Relaxed surfaces of CuFeO2 (R-3m)

Miller indices refer to the conventional cell with roughly a = 3.0 Å, c = 17.2 Å. A slab's termination, or an adsorbate's site, needn't be the most stable one. Unless it was free, the lattice is the bulk crystal's, which may come from another functional.

A (01-12) slab (20 Cu, 20 Fe and 40 O atoms), relaxed in r2SCAN+U:
80
Lattice="8.5225 0 0 -0.1585 8.533 0 0 0 25.2638" pbc="T T F"
O 1.918 1.932 7.145
O 6.1 6.199 7.145
O 8.249 4.04 7.174
O 3.909 8.306 7.174
Fe 2.261 0.121 7.709
Cu 5.291 1.02 7.709
Fe 0.096 2.234 7.706
Cu 3.135 3.167 7.696
Fe 6.443 4.387 7.709
Cu 0.951 5.287 7.709
Fe 4.278 6.501 7.706
Cu 7.317 7.434 7.696
O 0.21 0.179 8.07
O 6.549 2.303 8.079
O 4.392 4.446 8.07
O 2.208 6.57 8.079
O 2.441 0.269 9.66
O 0.271 2.409 9.657
O 6.623 4.535 9.66
O 4.453 6.675 9.657
Fe 0.455 0.43 10.096
Fe 6.808 2.556 10.089
Fe 4.637 4.696 10.096
Fe 2.468 6.822 10.089
Cu 3.664 1.523 10.157
Cu 1.493 3.654 10.159
Cu 7.846 5.79 10.157
Cu 5.675 7.921 10.159
O 7.055 0.633 10.655
O 4.884 2.778 10.651
O 2.715 4.899 10.655
O 0.544 7.044 10.651
O 0.824 0.78 12.094
O 7.177 2.921 12.091
O 5.006 5.046 12.094
O 2.836 7.187 12.091
Fe 7.394 0.975 12.63
Cu 2.049 2.035 12.632
Fe 5.227 3.095 12.633
Cu 8.402 4.168 12.632
Fe 3.054 5.241 12.63
Cu 6.231 6.301 12.632
Fe 0.886 7.362 12.633
Cu 4.061 8.435 12.632
O 5.444 1.149 13.173
O 3.274 3.29 13.17
O 1.104 5.416 13.173
O 7.456 7.556 13.17
O 7.737 1.292 14.613
O 5.566 3.437 14.609
O 3.396 5.559 14.613
O 1.226 7.703 14.609
Cu 2.606 0.415 15.105
Cu 0.435 2.547 15.107
Cu 6.788 4.682 15.105
Cu 4.617 6.813 15.107
Fe 5.813 1.514 15.174
Fe 3.644 3.64 15.167
Fe 1.472 5.781 15.174
Fe 7.826 7.907 15.167
O 3.828 1.661 15.607
O 1.658 3.801 15.604
O 8.01 5.928 15.607
O 5.84 8.068 15.604
O 6.072 1.766 17.184
O 3.888 3.89 17.193
O 1.732 6.033 17.184
O 8.07 8.157 17.193
Cu 0.964 0.903 17.568
Fe 4.003 1.836 17.558
Cu 7.33 3.049 17.554
Fe 1.837 3.949 17.555
Cu 5.146 5.169 17.568
Fe 8.185 6.102 17.558
Cu 2.99 7.316 17.554
Fe 6.019 8.216 17.555
O 4.372 0.03 18.09
O 2.18 2.138 18.119
O 0.031 4.296 18.09
O 6.362 6.404 18.119
